Relaxed crystal structures

LiPt3P (P-62m), relaxed in r2SCAN:
{"group": "P-62m", "cell": {"a": 8.961, "c": 3.352}, "sites": [["Li", "3f", 0.3691, 0, 0], ["Pt", "3f", 0.8156, 0, 0], ["Pt", "6k", 0.1681, 0.6974, 0.5], ["P", "1b", 0, 0, 0.5], ["P", "2c", "1/3", "2/3", 0]]}

CsPt4P (P4/mmm), relaxed in r2SCAN:
{"group": "P4/mmm", "cell": {"a": 3.819, "c": 9.152}, "sites": [["Cs", "1c", 0.5, 0.5, 0], ["Pt", "4i", 0, 0.5, 0.3392], ["P", "1b", 0, 0, 0.5]]}

CsLi3Pt6 (P-62m), relaxed in r2SCAN:
{"group": "P-62m", "cell": {"a": 4.637, "c": 10.536}, "sites": [["Cs", "1a", 0, 0, 0], ["Pt", "6i", 0.3345, 0, 0.3007], ["Li", "3g", 0.667, 0, 0.5]]}

Cs2Li5Pt10 (Amm2), relaxed in r2SCAN:
{"group": "Amm2", "cell": {"a": 10.463, "b": 13.494, "c": 4.637}, "sites": [["Cs", "4d", 0, 0.1353, 0.1667], ["Pt", "4c", 0.2984, 0, -0.0635], ["Pt", "8f", 0.3001, 0.2002, -0.0645], ["Pt", "8f", 0.3001, 0.4002, -0.0624], ["Li", "2b", 0.5, 0, 0.2723], ["Li", "4e", 0.5, 0.1999, 0.2744], ["Li", "4e", 0.5, 0.4003, 0.2731]]}

Cs2Li7Pt14 (P-6), relaxed in r2SCAN:
{"group": "P-6", "cell": {"a": 7.072, "c": 10.58}, "sites": [["Cs", "1c", "1/3", "2/3", 0], ["Cs", "1e", "2/3", "1/3", 0], ["Pt", "2g", 0, 0, 0.2997], ["Pt", "6l", 0.1421, 0.4278, 0.3018], ["Pt", "6l", 0.8578, 0.5722, 0.3018], ["Li", "1d", "1/3", "2/3", 0.5], ["Li", "3k", 0.4774, 0.095, 0.5], ["Li", "3k", 0.1879, 0.235, 0.5]]}

LaPtP (P63/mmc), relaxed in r2SCAN:
{"group": "P6_3/mmc", "cell": {"a": 4.23, "c": 16.438}, "sites": [["La", "2a", 0, 0, 0], ["La", "2b", 0, 0, 0.25], ["Pt", "4f", "1/3", "2/3", 0.1258], ["P", "4f", "1/3", "2/3", 0.6241]]}

CsLi3Pt6 (P-31m), relaxed in r2SCAN:
{"group": "P-31m", "cell": {"a": 4.636, "c": 10.546}, "sites": [["Cs", "1a", 0, 0, 0], ["Pt", "6k", 0.3344, 0, 0.3009], ["Li", "1b", 0, 0, 0.5], ["Li", "2d", "1/3", "2/3", 0.5]]}

CsLi3Pt6 (P6/m), relaxed in r2SCAN:
{"group": "P6/m", "cell": {"a": 6.989, "c": 4.541}, "sites": [["Cs", "1a", 0, 0, 0], ["Li", "3f", 0.5, 0, 0], ["Pt", "6k", 0.1486, 0.4284, 0.5]]}
